Relaxed structures: amorphous SiO2/HfO2 with an oxide layer of 75% B and 25% Th

Each slab has the added oxide between SiO2 below and HfO2 above. Learned potentials melted, quenched and relaxed it. DFT then relaxed only its middle, for up to 12 steps.

A slab (B6Hf24O109Si24Th2), relaxed in r2SCAN:
165
Lattice="10.5 0 0 0 10.5 0 0 0 29" pbc="T T F"
O 6.786 10.088 5.327
O 9.535 0.22 5.532
O 4.285 0.281 5.521
O 1.712 0.873 5.456
O 4.627 8.132 5.587
O 4.343 5.45 5.834
O 7.779 2.079 5.887
O 3.583 2.873 5.879
O 2.183 6.984 5.902
Si 5.308 9.598 5.938
Si 8.001 0.454 6.065
Si 3.167 1.306 6.088
O 9.868 6.897 6.212
Si 0.483 0.132 6.267
Si 3.774 6.914 6.298
O 8.024 4.979 6.478
O 0.832 9.074 6.541
Si 4.42 4.039 6.662
Si 0.841 7.464 6.69
Si 7.532 3.424 6.81
O 5.934 3.531 6.869
Si 8.569 6.41 7.101
O 7.524 7.674 7.343
O 5.565 9.463 7.535
O 7.997 10.326 7.594
O 0.487 0.898 7.714
O 3.092 1.121 7.693
O 3.866 6.94 7.943
Si 7.041 9.083 8.096
O 8.294 2.97 8.162
O 3.903 4.361 8.176
O 1.005 6.893 8.214
O 9.058 6.115 8.611
Si 1.804 0.98 8.659
Si 3.947 5.738 9.049
Si 10.445 6.368 9.386
O 1.815 2.268 9.646
Si 7.862 2.466 9.649
O 1.98 10.149 9.552
O 7.28 9.117 9.681
O 5.474 5.68 9.791
O 6.272 2.17 9.91
O 8.59 1.043 9.973
O 0.186 5 10.26
O 4.346 0.356 10.447
O 3.297 6.155 10.505
O 10.295 7.529 10.508
O 8.386 3.63 10.642
Si 7.932 10.25 10.681
Si 2.893 10.281 10.897
Si 5.544 1.252 11.073
Si 1.669 2.344 11.271
Si 9.824 4.018 11.262
Si 4.83 6.002 11.253
O 0.106 2.633 11.546
O 6.706 0.222 11.625
O 2.898 8.886 11.649
O 9.041 9.543 11.598
O 7.957 7.17 11.766
Si 9.396 7.974 11.782
O 2.142 0.9 11.851
O 2.473 3.563 11.916
O 5.596 7.21 12.068
O 5.021 2.059 12.329
O 4.663 4.872 12.381
B 6.856 7.402 12.506
O 9.574 4.687 12.718
Si 3.19 4.476 13.046
O 10.202 7.816 13.146
O 2.367 5.845 13.274
Th 1.939 7.939 13.345
O 7.553 3.22 13.866
O 7.107 7.87 13.871
Si 8.706 4.276 14.026
Th 5.418 2.495 14.427
O 3.507 3.719 14.413
O 3.809 8.582 14.428
O 8.026 5.704 14.459
B 7.78 6.961 14.769
O 9.791 3.856 15.219
O 6.551 0.736 15.275
O 3.715 1.087 15.424
O 4.991 6.197 15.417
Hf 7.283 9.543 15.397
O 9.248 9.886 15.423
O 1.81 7.601 15.882
O 0.995 10.449 15.898
O 8.039 7.516 15.978
Hf 3.969 7.852 16.109
B 10.401 9.697 16.056
O 6.09 4.139 16.215
B 5.617 5.417 16.269
B 10.06 3.296 16.407
O 5.829 8.644 16.605
Hf 2.536 0.852 16.779
B 0.863 7.448 16.824
O 0.844 3.013 16.883
O 10.488 8.6 17.094
O 9.055 3.035 17.368
O 3.34 9.55 17.441
O 0.683 6.258 17.498
O 3.387 5.903 17.583
O 6 5.966 17.566
O 3.352 2.638 17.746
O 7.806 9.879 17.707
Hf 2.14 4.368 17.901
Hf 7.225 7.656 17.895
Hf 7.259 4.172 18.02
O 8.423 5.9 18.029
O 6.614 2.115 18.056
Si 7.154 0.642 18.549
O 0.344 0.732 18.912
Hf 4.669 2.326 19.233
Hf 9.969 2.538 19.209
O 0.547 4.29 19.236
Hf 4.528 6.024 19.225
Hf 10.004 6.143 19.239
O 5.663 7.831 19.19
Hf 4.204 9.365 19.246
Hf 9.948 9.421 19.192
O 5.74 0.293 19.263
O 5.671 4.173 19.306
O 8.368 0.871 19.636
O 0.485 7.859 19.586
O 8.455 7.907 19.57
O 3.307 0.743 19.694
O 8.444 3.963 19.719
O 3.166 4.318 19.677
O 3.237 7.659 19.744
O 4.372 2.484 21.332
O 9.623 2.48 21.328
O 4.373 5.983 21.331
O 9.622 5.979 21.329
O 4.372 9.481 21.331
O 9.622 9.479 21.329
O 1.844 2.48 21.528
O 7.095 2.48 21.526
O 1.845 5.982 21.526
O 7.093 5.98 21.524
O 1.844 9.482 21.527
O 7.093 9.48 21.525
Hf 2.957 0.732 21.815
Hf 8.207 0.73 21.811
Hf 2.957 4.233 21.815
Hf 8.208 4.23 21.811
Hf 2.958 7.732 21.814
Hf 8.207 7.731 21.812
Hf 0.37 2.48 22.915
Hf 5.622 2.48 22.916
Hf 0.369 5.979 22.915
Hf 5.62 5.979 22.915
Hf 0.371 9.479 22.916
Hf 5.621 9.479 22.916
O 1.515 0.729 23.339
O 4.323 0.733 23.289
O 6.765 0.73 23.338
O 9.572 0.733 23.287
O 1.514 4.23 23.337
O 4.323 4.237 23.291
O 6.765 4.229 23.337
O 9.573 4.232 23.288
O 1.515 7.731 23.339
O 4.324 7.733 23.29
O 6.766 7.729 23.335
O 9.573 7.731 23.287

A slab (B6Hf24O109Si24Th2), relaxed in r2SCAN:
165
Lattice="10.5 0 0 0 10.5 0 0 0 29" pbc="T T F"
O 10.209 9.089 5.384
O 5.078 9.391 5.449
O 7.659 10.104 5.375
O 9.969 1.146 5.472
O 5.818 1.536 5.489
O 4.571 6.675 5.565
O 2.568 8.235 5.585
O 1.618 2.688 5.735
O 4.926 4.071 5.936
Si 9.177 10.267 5.905
Si 6.171 0 5.95
O 2.42 5.132 5.976
Si 4.148 8.184 6.039
O 7.561 3.459 6.124
Si 1.2 8.951 6.099
O 1.77 10.483 6.11
Si 0.911 1.338 6.241
Si 6.017 2.934 6.329
Si 4.015 5.354 6.354
Si 1.333 4.062 6.569
O 10.188 4.301 6.576
Si 8.727 3.839 7.213
O 0.701 8.116 7.403
O 9.097 10.41 7.545
O 6.209 0.022 7.58
O 4.386 8.223 7.661
O 0.667 1.459 7.84
O 5.759 2.565 7.899
O 4.184 5.686 7.962
O 1.819 3.884 8.091
O 8.077 5.046 8.074
O 8.884 2.545 8.186
Si 9.695 1.157 8.431
Si 5.887 1.155 8.69
Si 4.749 7.035 8.722
O 4.267 0.706 8.846
O 6.361 6.863 8.932
Si 0.97 7.788 8.937
O 1.308 6.23 9.089
Si 7.682 6.022 9.211
O 8.885 7.049 9.325
Si 1.287 4.645 9.434
O 2.329 8.637 9.378
O 10.28 4.19 9.734
O 9.783 0.887 10.023
O 6.637 1.169 10.088
Si 3.411 0.955 10.18
O 0.108 8.41 10.191
O 4.351 7.461 10.275
O 1.819 1.073 10.482
O 4.013 2.442 10.501
O 7.537 5.23 10.629
O 2.256 4.354 10.723
Si 3.223 8.611 10.719
Si 9.518 7.384 10.787
O 3.813 10.099 11.056
Si 0.364 1.216 11.222
Si 3.533 3.67 11.431
Hf 9.385 4.152 11.502
O 10.098 6.119 11.556
O 8.259 8.064 11.586
Si 6.925 1.47 11.666
O 7.907 2.712 11.798
O 4.635 4.794 11.771
O 0.161 2.663 11.898
O 2.544 8.101 12.103
O 7.366 0.027 12.256
Th 6.299 6.08 12.339
O 0.158 0.117 12.415
O 5.576 1.847 12.551
Si 7.688 9.041 12.781
O 3.374 2.788 12.864
O 8.319 5.199 13.121
B 4.371 1.902 13.152
O 6.44 8.12 13.257
Si 2.352 8.324 13.7
O 8.868 9.201 13.875
Si 10.27 10.031 13.88
B 7.93 4.282 14.042
O 0.908 8.89 14.178
O 3.415 9.492 14.159
O 6.542 4.311 14.272
O 2.609 6.821 14.309
O 4.256 1.216 14.385
O 8.864 3.461 14.587
B 3.332 0.192 14.802
O 10.076 0.705 15.004
B 2.891 6.142 15.48
O 7.193 1.508 15.564
O 2.686 4.783 15.69
O 2.508 0.51 15.8
Th 5.662 2.858 15.753
Hf 9.048 2.081 15.952
O 3.4 6.85 16.524
O 7.487 3.962 16.807
O 0.194 2.825 17.242
B 7.526 5.231 17.227
O 8.641 6.053 17.394
Hf 1.919 4.124 17.456
O 6.336 5.962 17.491
O 6.108 9.127 17.539
O 3.117 2.432 17.585
O 1.032 9.274 17.596
O 1.035 5.968 17.671
O 3.478 9.402 17.685
Hf 2.313 0.483 17.784
O 8.806 9.445 17.763
O 5.92 2.017 17.919
Hf 2.312 7.698 17.946
Hf 7.596 7.904 17.966
O 8.317 1.656 18.23
B 7.01 1.377 18.563
O 3.622 4.573 18.662
Hf 5.097 5.898 19.127
Hf 10.043 5.892 19.108
Hf 10.214 9.291 19.085
Hf 4.949 9.385 19.057
Hf 9.956 2.64 19.174
Hf 4.468 2.665 19.214
O 3.776 0.721 19.337
O 3.817 7.514 19.269
O 0.725 0.725 19.375
O 8.944 4.263 19.407
O 1.03 4.029 19.493
O 9.001 7.593 19.455
O 6.587 0.549 19.574
O 1.018 7.654 19.619
O 6.335 7.654 19.615
O 5.946 4.112 19.661
O 5.088 2.401 21.24
O 10.338 2.399 21.236
O 5.091 5.9 21.239
O 10.343 5.902 21.239
O 5.091 9.403 21.241
O 10.34 9.404 21.239
O 2.366 2.401 21.438
O 7.617 2.4 21.436
O 2.37 5.899 21.437
O 7.619 5.9 21.434
O 2.369 9.401 21.437
O 7.618 9.401 21.443
Hf 1.255 0.65 21.722
Hf 6.506 0.65 21.726
Hf 1.256 4.15 21.723
Hf 6.505 4.15 21.723
Hf 6.507 7.65 21.725
Hf 1.257 7.65 21.723
Hf 3.841 2.4 22.827
Hf 9.092 2.399 22.824
Hf 3.843 5.899 22.826
Hf 9.092 5.899 22.824
Hf 3.843 9.4 22.826
Hf 9.095 9.399 22.827
O 2.697 0.651 23.249
O 5.139 0.652 23.198
O 10.391 0.651 23.196
O 5.138 4.149 23.196
O 10.388 4.15 23.194
O 7.947 4.15 23.247
O 5.14 7.649 23.197
O 2.699 7.651 23.248
O 10.39 7.652 23.195
O 7.949 0.652 23.251
O 2.696 4.151 23.252
O 7.949 7.647 23.251

A slab (B6Hf24O109Si24Th2), relaxed in r2SCAN:
165
Lattice="10.5 0 0 0 10.5 0 0 0 30" pbc="T T F"
O 7.376 3.233 5.483
O 6.539 0.26 5.891
Si 7.037 1.801 6.268
O 9.09 5.178 6.383
O 6.461 5.6 6.437
Si 7.638 4.477 6.524
O 8.537 1.467 6.796
O 4.227 7.091 6.897
O 10.352 9.984 6.852
O 5.668 2.308 7.008
O 6.605 8.215 6.955
O 0.634 2.072 7.076
O 10.481 7.232 7.111
Si 6.073 9.755 7.107
O 4.453 9.65 7.244
Si 5.798 6.813 7.266
Si 9.944 0.983 7.382
O 2.06 8.692 7.378
O 3.15 3.108 7.473
O 0.946 4.693 7.485
Si 10.15 5.696 7.508
Si 0.469 8.68 7.628
Si 3.575 8.362 7.714
Si 1.544 3.213 7.814
O 7.687 3.846 8.022
Si 4.573 2.698 8.134
O 6.627 10.364 8.523
O 5.784 6.479 8.873
O 9.738 0.863 8.983
O 5.279 3.87 9.048
O 9.519 5.755 9.002
O 4.537 1.378 9.09
O 0.088 8.867 9.21
O 3.736 7.984 9.303
O 1.504 2.949 9.402
Si 6.876 3.673 9.406
Si 5.978 0.838 9.655
O 6.988 2.108 9.841
Si 4.844 7.049 10.056
O 7.675 4.559 10.497
Si 9.103 5.353 10.491
B 0.566 8.946 10.481
Si 9.928 0.711 10.57
Si 0.806 3.26 10.843
O 4.107 5.818 10.795
O 10.453 4.616 11.002
O 0.685 10.221 10.962
O 5.745 0.224 11.125
O 10.19 2.162 11.155
O 5.727 7.828 11.165
O 0.721 7.844 11.276
O 8.719 0.121 11.52
O 8.886 6.626 11.454
O 1.941 3.202 11.95
Si 10.053 7.346 12.31
O 3.662 1.299 12.364
Si 3.959 5.495 12.37
Si 4.967 0.356 12.544
O 4.31 3.938 12.666
Si 3.188 2.759 12.847
O 2.432 5.769 12.776
Si 5.504 7.971 12.786
O 4.599 9.33 12.978
Si 9.2 10.22 13.032
O 9.499 8.641 13.061
O 4.812 6.564 13.23
O 0.07 6.336 13.451
O 10.373 0.661 13.622
O 5.821 1.143 13.688
O 6.775 8.1 13.735
Si 1.556 6.188 14.038
O 2.735 2.73 14.402
O 8.247 10.349 14.38
O 2.067 7.587 14.683
B 5.891 1.101 15.062
O 1.657 5.049 15.187
Hf 9.808 0.779 15.522
Si 1.894 3.486 15.542
Hf 7.529 8.653 15.468
O 0.373 2.786 15.561
O 5.916 10.329 15.66
O 8.771 7.182 15.783
O 5.916 2.173 15.878
B 2.03 7.936 16.001
B 9.709 3.354 16.148
O 0.966 0.002 16.227
O 8.727 2.41 16.22
O 9.636 4.586 16.588
O 3.188 8.431 16.606
O 3.197 0.636 16.759
O 1.017 7.581 16.845
O 8.9 9.832 16.778
O 2.514 3.321 16.991
B 1.883 0.452 17.078
O 6.254 8.281 17.062
Hf 4.667 9.767 17.145
Hf 9.753 6.426 17.313
Th 6.754 2.843 17.861
B 9.238 9.296 18.003
O 8.796 8.029 18.306
O 1.579 0.871 18.378
O 5.033 0.919 18.516
Hf 3.234 2.29 18.529
O 8.035 5.762 18.505
O 0.94 5.755 18.636
O 7.924 1.328 18.667
O 4.708 3.626 18.697
O 5.027 6.288 18.733
Th 2.732 7.198 18.729
Hf 6.755 7.442 18.878
O 4.433 8.904 19.008
O 9.848 9.942 19.022
O 2.309 3.259 19.929
O 1.706 8.677 19.902
O 6.893 9.195 19.933
O 9.84 3.7 19.999
O 6.75 3.82 20.091
Hf 8.283 0.246 20.242
Hf 5.023 4.966 20.235
Hf 1.197 10.493 20.202
Hf 1.005 4.703 20.342
Hf 5.018 10.355 20.311
Hf 8.415 4.963 20.376
O 3.144 0.747 20.62
O 3.074 5.946 20.66
O 6.58 6.349 20.764
O 10.061 0.985 20.902
O 6.499 1.072 20.88
O 10.004 6.176 20.889
O 8.3 5.037 22.448
O 4.806 10.284 22.449
O 1.303 5.032 22.454
O 4.797 5.032 22.453
O 1.297 10.283 22.451
O 8.296 10.285 22.451
O 4.802 2.308 22.644
O 8.3 2.313 22.635
O 1.302 7.557 22.646
O 4.8 7.56 22.642
O 8.299 7.56 22.644
O 1.299 2.308 22.651
Hf 3.049 1.195 22.934
Hf 6.552 1.192 22.933
Hf 10.047 1.195 22.935
Hf 3.05 6.443 22.939
Hf 6.549 6.444 22.934
Hf 10.049 6.446 22.934
Hf 1.3 3.781 24.038
Hf 4.801 3.777 24.036
Hf 8.3 3.779 24.03
Hf 1.3 9.029 24.034
Hf 4.801 9.029 24.034
Hf 8.299 9.029 24.035
O 3.049 5.071 24.412
O 6.548 5.07 24.404
O 10.048 5.073 24.405
O 3.05 10.322 24.403
O 6.549 10.321 24.409
O 10.044 10.322 24.406
O 3.051 2.63 24.462
O 6.554 2.628 24.459
O 10.045 2.631 24.461
O 3.051 7.881 24.462
O 6.548 7.879 24.461
O 10.049 7.881 24.46

A slab (B6Hf24O109Si24Th2), relaxed in r2SCAN:
165
Lattice="10.5 0 0 0 10.5 0 0 0 29" pbc="T T F"
O 6.931 1.698 5.264
O 6.355 4.455 5.493
O 7.755 9.486 5.488
O 8.863 3.273 5.613
O 6.727 7.056 5.763
Si 7.271 3.165 5.908
O 9.401 7.14 5.851
Si 6.895 0.259 6.065
O 0.881 2.665 6.101
Si 8.002 7.991 6.15
O 5.298 10.439 6.068
O 4.234 6.1 6.178
Si 5.842 5.8 6.309
O 1.516 6.285 6.317
O 3.029 1.208 6.686
Si 10.006 3.238 6.75
O 3.01 3.944 6.708
Si 2.876 5.554 6.902
Si 10.464 6.344 6.857
Si 2.219 2.569 7.02
O 10.113 4.796 7.196
Si 4.367 0.51 7.271
O 7.133 3.147 7.521
O 7.339 0.576 7.624
O 8.03 8.326 7.734
O 6.109 5.636 7.896
O 9.803 2.257 8.069
O 5.075 1.674 8.174
O 4.183 9.731 8.233
O 10.271 7.116 8.281
Si 6.678 1.872 8.391
O 2.779 5.827 8.501
O 1.797 2.549 8.6
Si 8.895 7.682 8.939
Si 0.348 2.352 9.329
Si 6.447 6.371 9.286
O 5.753 7.838 9.296
O 8.043 6.455 9.507
Si 4.51 8.838 9.573
O 6.925 2.119 9.929
Si 2.7 6.333 10.013
O 3.284 7.872 10.053
O 9.174 8.737 10.127
O 10.251 3.571 10.213
O 0.495 1.108 10.382
O 6.035 5.457 10.513
O 1.204 6.27 10.586
O 4.934 9.835 10.802
O 3.498 5.22 10.873
Si 6.649 2.589 11.444
Si 4.924 5.117 11.614
Si 9.575 3.671 11.691
Si 9.326 8.762 11.743
O 7.986 3.391 11.806
O 5.292 3.475 11.819
Si 0.229 0.988 11.998
Si 0.545 6.286 12.064
O 6.389 1.155 12.21
O 9.868 5.169 12.19
O 0.032 7.807 12.225
O 9.608 10.324 12.207
Si 5.308 10.406 12.271
O 10.241 2.436 12.538
O 8.065 8.398 12.638
O 4.891 6.164 12.822
O 1.469 0.522 12.897
O 4.01 0.714 12.896
O 1.621 5.97 13.19
O 5.726 9.311 13.38
O 2.948 8.922 13.717
Si 2.751 10.491 13.698
O 3.01 3.897 14.048
O 6.461 4.039 14.102
Hf 4.403 7.571 14.2
Th 4.83 2.725 14.422
Si 2.24 5.232 14.496
Th 7.89 9.458 14.567
O 6.724 1.284 14.958
O 2.896 0.771 15.156
O 8.7 5.895 15.176
O 3.203 6.343 15.155
O 6.06 6.871 15.316
O 8.958 1.143 15.429
B 7.766 1.901 15.539
O 1.034 4.894 15.542
O 9.825 7.998 15.569
Hf 6.958 5.051 15.706
B 9.536 6.698 15.813
O 4.682 8.626 16.036
O 7.842 3.074 16.24
O 5.071 3.851 16.353
B 5.941 7.893 16.396
O 7.056 8.776 16.35
B 2.731 0.558 16.524
O 0.066 10.357 16.459
B 9.61 0.762 16.608
B 0.778 5.207 16.84
O 10.239 6.202 17.02
O 2.476 9.83 17.067
O 2.896 1.615 17.396
Hf 0.493 8.594 17.387
O 7.387 5.368 17.701
O 5.593 7.303 17.702
O 9.103 1.18 17.811
O 5.955 1.589 17.835
O 2.148 7.375 17.839
O 1.39 4.741 17.918
Hf 3.863 8.39 17.927
Hf 4.512 3.003 18.136
Hf 7.874 3.087 18.359
O 9.375 8.379 18.426
O 3.914 4.765 18.912
O 9.281 4.214 19.037
O 6.147 3.82 19.131
Hf 9.179 6.177 19.134
O 0.79 9.738 19.133
Hf 5.82 5.841 19.192
O 4.166 9.885 19.15
Hf 2.196 0.7 19.336
Hf 2.297 5.912 19.309
Hf 5.938 0.389 19.417
O 7.418 9.669 19.446
Hf 9.251 10.381 19.46
O 4.011 7.127 19.727
O 0.638 1.717 19.833
O 3.983 1.87 19.819
O 0.502 6.745 19.846
O 7.671 1.705 19.865
O 7.463 6.822 19.884
O 2.289 0.557 21.463
O 5.792 0.558 21.462
O 9.287 0.551 21.46
O 2.283 5.806 21.46
O 5.79 5.808 21.457
O 9.293 5.801 21.458
O 5.789 3.084 21.648
O 5.789 8.334 21.649
O 2.29 3.082 21.651
O 9.289 3.077 21.654
O 2.289 8.332 21.652
O 9.291 8.329 21.651
Hf 0.539 1.964 21.943
Hf 4.039 1.967 21.943
Hf 7.538 1.964 21.944
Hf 0.539 7.212 21.944
Hf 4.038 7.218 21.941
Hf 7.538 7.216 21.939
Hf 9.289 4.549 23.043
Hf 2.289 4.55 23.042
Hf 5.789 4.551 23.039
Hf 2.289 9.799 23.044
Hf 5.79 9.8 23.043
Hf 9.289 9.798 23.043
O 0.537 0.589 23.415
O 4.039 0.592 23.414
O 7.54 0.591 23.418
O 0.536 5.84 23.419
O 4.037 5.842 23.41
O 7.538 5.843 23.41
O 0.54 3.399 23.469
O 4.04 3.401 23.469
O 7.536 3.401 23.469
O 0.54 8.648 23.471
O 4.04 8.65 23.47
O 7.538 8.65 23.466

A slab (B6Hf24O109Si24Th2), relaxed in r2SCAN:
165
Lattice="10.5 0 0 0 10.5 0 0 0 29" pbc="T T F"
O 0.493 5.216 5.137
O 2.573 7.153 5.325
O 10.473 7.84 5.58
O 10.097 2.412 5.741
Si 1.056 6.641 5.763
O 5.292 7.533 5.845
O 3.752 9.564 5.877
O 7.954 8.522 5.99
Si 0.107 3.94 6.129
O 7.368 5.939 6.205
Si 3.743 7.962 6.177
O 5.491 1.182 6.344
Si 6.806 7.455 6.461
Si 9.496 8.738 6.533
O 10.063 10.273 6.467
O 2.925 1.389 6.616
Si 4.159 0.345 6.769
Si 9.605 1.288 6.849
O 1.523 3.655 6.833
O 8.011 1.134 6.877
O 6.892 3.44 6.998
O 9.396 4.462 7.067
Si 7.82 4.749 7.23
Si 6.64 1.864 7.275
O 1.114 6.364 7.355
Si 2.595 2.684 7.507
O 3.295 7.754 7.742
O 3.906 3.559 7.826
O 6.683 7.696 8.072
O 9.544 8.254 8.094
O 10.08 1.79 8.343
O 5.128 5.672 8.294
O 4.412 10.347 8.306
Si 2.109 6.927 8.487
O 7.615 5.301 8.749
O 6.284 1.548 8.84
O 0.994 10.164 8.756
O 2.072 2.208 8.943
Si 4.027 4.717 8.947
Si 6.416 6.373 8.957
Si 0.819 1.222 9.202
Si 0.089 8.878 9.229
O 2.741 5.64 9.269
O 1.212 7.746 9.549
Si 5.21 0.532 9.564
O 4.602 4.11 10.366
O 4.187 1.397 10.545
O 6.33 6.77 10.518
O 9.72 9.4 10.5
O 5.817 9.886 10.501
O 0.417 1.263 10.746
O 6.799 2.754 11.308
Si 9.86 0.244 11.425
O 2.885 9.777 11.41
O 8.48 1.065 11.525
Si 5.5 3.699 11.66
Si 3.288 0.777 11.79
B 7.399 1.726 12.001
Si 6.918 6.304 12.021
Th 4.757 8.565 11.99
O 8.421 5.716 12.117
O 5.92 5.081 12.364
O 2.357 1.815 12.575
O 0.023 10.35 12.832
O 4.774 2.94 12.932
O 6.578 7.594 12.879
O 4.482 0.341 12.96
O 0.092 4.522 13.143
O 6.878 1.31 13.217
Si 9.099 5.01 13.425
O 3.533 7.458 13.425
O 1.243 7.986 13.496
Si 5.333 1.575 13.614
O 8.163 3.758 13.941
Si 0.229 9.147 13.886
O 9.203 8.627 14.081
Th 1.506 3.202 14.159
B 2.447 7.721 14.184
O 9.032 6.083 14.646
O 9.832 2.303 14.785
B 8.515 2.833 14.892
O 5 1.535 15.192
B 8.487 8.804 15.191
O 0.694 9.792 15.292
O 2.055 4.752 15.516
B 8.062 6.402 15.537
O 2.462 7.81 15.545
O 7.737 7.77 15.718
O 5.567 9.391 15.741
O 7.699 2.373 15.871
O 8.454 9.923 15.994
Si 4.788 0.206 16.116
Hf 10.122 0.825 16.191
O 1.57 1.856 16.242
O 7.416 5.535 16.316
O 3.17 0.112 16.395
B 2.553 1.284 16.997
Hf 1.715 8.684 17.171
Hf 1.526 5.39 17.3
Hf 6.868 9.056 17.414
O 10.389 4.346 17.478
O 0.265 7.288 17.505
O 5.517 0.526 17.588
O 9.358 1.806 17.715
Hf 7.209 2.017 17.841
O 5.53 7.43 17.782
O 0.482 10.306 17.752
O 5.938 3.82 17.925
O 2.682 6.989 18.077
O 3.091 1.638 18.19
Hf 6.771 5.773 18.157
O 2.775 4.341 18.422
O 7.962 7.688 18.36
O 7.797 0.017 18.552
O 3.002 9.294 18.798
Hf 9.696 3.744 19.23
Hf 4.391 3.772 19.227
Hf 4.162 7.536 19.231
Hf 4.228 0.301 19.341
Hf 9.701 0.379 19.29
O 8.346 5.409 19.264
Hf 9.679 7.138 19.251
O 7.961 2.719 19.446
O 5.198 5.642 19.699
O 5.415 9.17 19.74
O 5.264 2.007 19.808
O 0.339 5.547 19.811
O 10.399 9 19.829
O 0.238 2.045 19.859
O 4.221 0.328 21.438
O 9.471 0.325 21.433
O 4.221 3.832 21.44
O 9.473 3.827 21.43
O 4.22 7.328 21.44
O 9.47 7.326 21.43
O 1.501 0.325 21.637
O 6.75 0.324 21.624
O 1.502 3.824 21.634
O 6.751 3.825 21.625
O 1.501 7.326 21.635
O 6.747 7.322 21.632
Hf 0.388 2.074 21.919
Hf 5.636 2.074 21.915
Hf 0.388 5.575 21.916
Hf 5.634 5.572 21.923
Hf 0.387 9.074 21.919
Hf 5.636 9.075 21.918
Hf 2.975 0.325 23.025
Hf 8.222 0.322 23.016
Hf 2.973 3.824 23.026
Hf 8.224 3.822 23.015
Hf 2.973 7.325 23.027
Hf 8.225 7.321 23.017
O 4.271 2.078 23.392
O 7.077 2.072 23.439
O 9.519 2.077 23.39
O 1.828 5.575 23.446
O 4.271 5.575 23.402
O 7.078 5.57 23.445
O 9.52 5.572 23.387
O 1.829 9.075 23.45
O 4.272 9.077 23.396
O 7.079 9.075 23.439
O 9.52 9.071 23.39
O 1.828 2.075 23.451

A slab (B6Hf24O109Si24Th2), relaxed in r2SCAN:
165
Lattice="10.5 0 0 0 10.5 0 0 0 29" pbc="T T F"
O 1.396 0.926 5.359
O 4.021 1.155 5.401
O 2.792 8.955 5.406
O 6.609 2.054 5.555
O 0.823 3.657 5.665
Si 2.76 0.124 5.82
O 9.337 1.757 5.807
O 4.731 3.863 5.93
O 4.261 6.503 5.856
Si 0.438 2.083 6.05
Si 5.057 2.26 6.088
Si 2.963 7.455 6.237
O 1.676 6.366 6.254
O 9.622 5.495 6.466
Si 7.914 2.068 6.56
Si 0.707 5.04 6.603
Si 5.08 5.308 6.655
O 6.716 5.609 6.667
Si 8.201 5.135 7.236
O 8.079 3.522 7.264
O 2.84 0.066 7.439
O 0.707 1.94 7.632
O 5.08 1.998 7.7
O 3.342 8.028 7.714
O 7.493 1.018 7.751
O 5.368 9.921 8.014
O 1.086 4.467 8.116
O 4.499 5.243 8.184
Si 3.788 9.513 8.207
Si 6.01 0.874 8.43
O 8.447 5.785 8.693
Si 0.792 3.009 8.835
O 9.807 3.005 9.525
O 0.443 6.484 9.54
O 9.088 8.399 9.549
Si 4.647 5.634 9.732
Si 9.336 6.761 9.681
O 3.322 9.562 9.767
O 6.038 0.904 10.045
O 1.841 2.811 10.047
O 5.145 7.147 10.071
O 3.097 5.495 10.182
O 0.776 9.767 10.167
O 5.757 4.611 10.401
Si 9.708 9.613 10.524
O 9.089 0.652 10.558
Si 1.667 6.168 10.578
Si 9.249 2.263 10.865
Si 2.15 9.235 10.873
O 8.951 6.186 11.138
O 2.017 7.62 11.177
O 7.791 2.956 11.252
Si 5.588 0.398 11.524
Si 1.427 3.346 11.544
O 1.163 4.965 11.601
Si 5.361 7.721 11.597
Si 6.551 3.955 11.678
O 5.137 9.345 11.674
O 4.255 1.3 11.893
O 0.015 2.581 11.93
O 6.917 7.572 11.965
O 9.522 8.983 11.97
B 4.105 2.586 12.268
O 2.421 9.884 12.303
O 2.83 3.16 12.433
Si 7.983 6.448 12.396
O 5.205 3.396 12.523
O 6.701 0.715 12.635
O 4.43 6.877 12.597
O 7.184 5.057 12.685
Si 9.313 8.64 13.527
O 8.842 7.064 13.618
O 8.134 9.582 14.043
Th 3.527 5.42 14.123
O 0.317 8.814 14.127
Si 6.973 0.178 14.186
Th 3.411 9.85 14.294
O 1.214 5.655 14.519
O 5.614 10 14.733
O 3.377 1.462 14.979
O 7.512 1.417 15.073
B 0.219 5.127 15.109
O 3.631 7.541 15.185
B 0.414 9.298 15.426
O 2.931 3.764 15.592
O 9.73 4.539 15.624
O 5.155 5.839 15.63
O 1.728 9.574 15.84
B 3.333 2.457 15.89
O 6.026 3.12 15.879
B 7.158 2.376 15.987
B 4.592 7.021 16.047
O 9.772 9.477 16.069
O 7.943 2.643 17.128
O 3.549 2.318 17.258
O 4.805 7.581 17.272
O 0.63 2.867 17.621
Hf 5.938 4.209 17.591
O 7.533 0.047 17.732
O 7.657 5.245 17.657
O 0.731 5.361 17.67
O 7.63 8.058 17.671
O 4.114 10.205 17.684
Hf 9.475 4.116 17.783
O 4.102 5.035 17.835
O 0.585 8.113 17.765
O 0.574 0.144 17.938
Hf 2.306 4.011 17.994
Hf 9.328 9.297 18.024
Hf 2.162 9.409 17.954
Hf 5.965 9.231 18.07
O 5.813 2.595 18.839
Hf 4.078 1.326 19.086
Hf 7.609 1.478 19.119
Hf 0.552 1.592 19.238
Hf 4.22 6.582 19.212
Hf 0.658 6.714 19.185
Hf 7.669 6.682 19.182
O 2.612 7.826 19.15
O 9.254 2.691 19.299
O 2.43 2.629 19.467
O 9.432 5.329 19.539
O 9.369 7.836 19.511
O 5.854 7.899 19.546
O 2.42 0.096 19.641
O 5.83 0.145 19.639
O 5.944 5.334 19.594
O 9.277 0.155 19.661
O 2.371 5.343 19.657
O 0.626 1.252 21.299
O 4.136 1.252 21.301
O 7.625 1.252 21.302
O 0.63 6.503 21.299
O 4.134 6.501 21.3
O 7.628 6.502 21.3
O 0.63 3.972 21.488
O 4.132 3.971 21.49
O 7.634 3.972 21.492
O 0.626 9.223 21.502
O 4.13 9.222 21.499
O 7.624 9.221 21.501
Hf 2.382 5.086 21.777
Hf 5.882 5.089 21.777
Hf 9.382 5.087 21.778
Hf 2.378 10.334 21.783
Hf 5.878 10.339 21.788
Hf 9.374 10.335 21.785
Hf 0.628 2.499 22.882
Hf 4.13 2.5 22.884
Hf 7.63 2.501 22.886
Hf 0.627 7.746 22.888
Hf 4.128 7.747 22.888
Hf 7.624 7.746 22.889
O 2.378 1.2 23.255
O 5.878 1.204 23.265
O 9.375 1.201 23.258
O 2.379 3.642 23.302
O 5.881 3.646 23.303
O 9.383 3.644 23.308
O 2.378 6.447 23.255
O 5.879 6.449 23.259
O 9.378 6.449 23.257
O 2.378 8.89 23.311
O 5.875 8.893 23.317
O 9.374 8.89 23.313
